Relaxed structures: P-6m2 WC(11-20) on Fm-3m Cu(110)

5 cells of WC(11-20) on 8 of Cu(110), with [1-100] along [1-10]; the film is strained by +0.8% and +0.3% in the plane and −0.3% along its normal. The learned potential PET-MAD placed the film on the substrate, for up to three pairs of terminations. DFT then relaxed up to 6 Å on each side of the interface, with the rest of the substrate held and the rest of the film rigid, and the same atoms of each slab alone.

The interface (40 C, 80 Cu and 40 W atoms), relaxed in r2SCAN+rVV10:
160
Lattice="5.0479 0 0 0 14.2775 0 0 0 36" pbc="T T F"
Cu 1.266 1.783 6.514
Cu 3.789 1.783 6.514
Cu 1.266 5.352 6.514
Cu 3.789 5.352 6.514
Cu 1.266 8.921 6.514
Cu 3.789 8.921 6.514
Cu 1.266 12.491 6.514
Cu 3.789 12.491 6.514
Cu 0.004 3.568 7.65
Cu 2.528 3.568 7.65
Cu 0.004 7.137 7.65
Cu 2.528 7.137 7.65
Cu 0.004 10.706 7.65
Cu 2.528 10.706 7.65
Cu 0.004 14.276 7.65
Cu 2.528 14.276 7.65
Cu 1.267 1.785 8.947
Cu 3.791 1.785 8.947
Cu 1.267 5.354 8.947
Cu 3.791 5.354 8.947
Cu 1.267 8.924 8.947
Cu 3.791 8.924 8.947
Cu 1.267 12.493 8.947
Cu 3.791 12.493 8.947
Cu 0.001 0 10.182
Cu 2.525 0 10.182
Cu 0.001 3.569 10.182
Cu 2.525 3.569 10.182
Cu 0.001 7.139 10.182
Cu 2.525 7.139 10.182
Cu 0.001 10.708 10.182
Cu 2.525 10.708 10.182
Cu 1.262 1.785 11.42
Cu 3.786 1.785 11.42
Cu 1.262 5.354 11.42
Cu 3.786 5.354 11.42
Cu 1.262 8.924 11.42
Cu 3.786 8.924 11.42
Cu 1.262 12.493 11.42
Cu 3.786 12.493 11.42
Cu 2.525 7.137 12.643
Cu 0 0.003 12.741
Cu 2.521 0.003 12.666
Cu 0.002 3.533 12.709
Cu 2.523 3.535 12.676
Cu 0 7.138 12.663
Cu 0.002 10.747 12.704
Cu 2.524 10.745 12.675
Cu 1.259 5.324 13.906
Cu 3.789 5.325 13.885
Cu 1.26 8.954 13.899
Cu 3.789 8.953 13.877
Cu 1.249 1.764 14.024
Cu 3.8 1.77 13.987
Cu 1.25 12.52 14.017
Cu 3.801 12.515 13.984
Cu 2.544 0.003 15.107
Cu 0.021 7.143 15.111
Cu 2.531 7.142 15.063
Cu 2.52 3.566 15.156
Cu 2.523 10.717 15.151
Cu 0.002 3.563 15.271
Cu 0.003 10.717 15.253
Cu 0.015 0.006 15.443
Cu 3.835 5.464 16.335
Cu 3.838 8.834 16.323
Cu 1.258 5.45 16.391
Cu 1.261 8.846 16.378
Cu 3.765 1.882 16.583
Cu 3.778 12.392 16.575
Cu 1.225 1.888 16.718
Cu 1.23 12.386 16.683
Cu 2.513 14.262 17.383
Cu 2.596 3.872 17.528
Cu 2.604 7.159 17.533
Cu 2.601 10.418 17.535
Cu 5.009 3.839 17.817
Cu 0.01 7.158 17.754
Cu 5.022 10.449 17.805
Cu 4.806 0.008 18.091
W 1.829 5.723 19.531
W 1.829 8.62 19.53
W 1.812 2.86 19.594
W 1.814 11.488 19.585
W 1.841 0.035 19.663
C 0.299 1.412 19.651
C 0.306 4.288 19.683
C 0.314 7.171 19.671
C 0.308 10.057 19.683
C 0.3 12.934 19.654
W 4.399 5.747 20.945
C 2.72 7.173 20.927
W 4.399 8.6 20.945
C 2.722 10.034 20.949
W 4.398 0.034 20.961
C 2.732 1.471 20.99
W 4.396 2.891 20.951
C 2.722 4.313 20.952
W 4.396 11.456 20.951
C 2.732 12.875 20.988
W 1.873 0.035 22.449
C 0.189 1.467 22.427
W 1.871 2.893 22.43
C 0.184 4.321 22.414
W 1.87 5.747 22.409
C 0.185 7.174 22.406
W 1.869 8.6 22.408
C 0.184 10.026 22.413
W 1.871 11.454 22.428
C 0.189 12.879 22.426
W 4.392 0.035 23.865
C 2.714 1.465 23.877
W 4.39 2.892 23.86
C 2.711 4.323 23.867
W 4.39 5.747 23.854
C 2.709 7.174 23.861
W 4.39 8.6 23.854
C 2.71 10.025 23.866
W 4.39 11.455 23.86
C 2.714 12.882 23.876
W 1.866 0.035 25.316
C 0.181 1.462 25.311
W 1.866 2.891 25.316
C 0.181 4.317 25.311
W 1.866 5.746 25.316
C 0.181 7.173 25.311
W 1.866 8.602 25.316
C 0.181 10.028 25.311
W 1.866 11.457 25.316
C 0.181 12.884 25.311
W 4.401 0.034 26.754
C 2.707 1.461 26.755
W 4.401 2.89 26.754
C 2.707 4.316 26.755
W 4.401 5.745 26.754
C 2.707 7.172 26.755
W 4.401 8.601 26.754
C 2.707 10.027 26.755
W 4.401 11.456 26.754
C 2.707 12.883 26.755
C 0.201 1.46 28.221
C 0.201 4.316 28.221
C 0.201 7.171 28.221
C 0.201 10.027 28.221
C 0.201 12.882 28.221
W 1.872 0.035 28.254
W 1.872 2.891 28.254
W 1.872 5.746 28.254
W 1.872 8.602 28.254
W 1.872 11.457 28.254
W 4.29 0.033 29.537
C 2.837 1.459 29.514
W 4.29 2.888 29.537
C 2.837 4.314 29.514
W 4.29 5.744 29.537
C 2.837 7.17 29.514
W 4.29 8.599 29.537
C 2.837 10.025 29.514
W 4.29 11.455 29.537
C 2.837 12.881 29.514

The strained slab of P-6m2 WC(11-20) alone (40 C and 40 W atoms), relaxed in r2SCAN+rVV10:
80
Lattice="5.0479 0 0 0 14.2775 0 0 0 23.04" pbc="T T F"
W 1.801 0.043 6.559
C 0.344 1.47 6.613
W 1.801 2.898 6.559
C 0.344 4.326 6.612
W 1.801 5.754 6.559
C 0.344 7.181 6.612
W 1.801 8.609 6.559
C 0.344 10.037 6.613
W 1.801 11.465 6.559
C 0.344 12.892 6.613
W 4.422 0.043 7.895
C 2.756 1.471 7.892
W 4.422 2.898 7.895
C 2.756 4.326 7.892
W 4.422 5.754 7.895
C 2.756 7.181 7.892
W 4.422 8.609 7.895
C 2.756 10.037 7.892
W 4.422 11.465 7.895
C 2.756 12.893 7.892
W 1.896 0.043 9.358
C 0.213 1.47 9.359
W 1.896 2.898 9.358
C 0.213 4.326 9.359
W 1.896 5.754 9.358
C 0.213 7.181 9.359
W 1.896 8.609 9.358
C 0.213 10.037 9.358
W 1.896 11.465 9.358
C 0.213 12.892 9.358
W 4.414 0.043 10.797
C 2.737 1.471 10.807
W 4.414 2.898 10.797
C 2.737 4.326 10.807
W 4.414 5.754 10.797
C 2.737 7.182 10.807
W 4.414 8.609 10.797
C 2.737 10.037 10.807
W 4.414 11.465 10.797
C 2.737 12.893 10.807
C 0.207 1.47 12.248
C 0.207 4.325 12.248
C 0.207 7.181 12.248
C 0.207 10.036 12.248
C 0.207 12.892 12.248
W 1.892 0.043 12.253
W 1.892 2.899 12.253
W 1.892 5.754 12.253
W 1.892 8.61 12.253
W 1.892 11.465 12.253
W 4.426 0.042 13.691
C 2.732 1.468 13.691
W 4.426 2.898 13.691
C 2.732 4.324 13.691
W 4.426 5.753 13.691
C 2.732 7.18 13.691
W 4.426 8.609 13.691
C 2.732 10.035 13.691
W 4.426 11.464 13.691
C 2.732 12.891 13.691
W 1.898 0.043 15.191
C 0.226 1.468 15.158
W 1.898 2.899 15.191
C 0.226 4.324 15.158
W 1.898 5.754 15.191
C 0.226 7.179 15.158
W 1.898 8.61 15.191
C 0.226 10.034 15.158
W 1.898 11.465 15.191
C 0.226 12.89 15.158
W 4.316 0.041 16.474
C 2.862 1.467 16.45
W 4.316 2.896 16.474
C 2.862 4.322 16.45
W 4.316 5.752 16.474
C 2.862 7.178 16.45
W 4.316 8.607 16.474
C 2.862 10.033 16.45
W 4.316 11.463 16.474
C 2.862 12.889 16.45
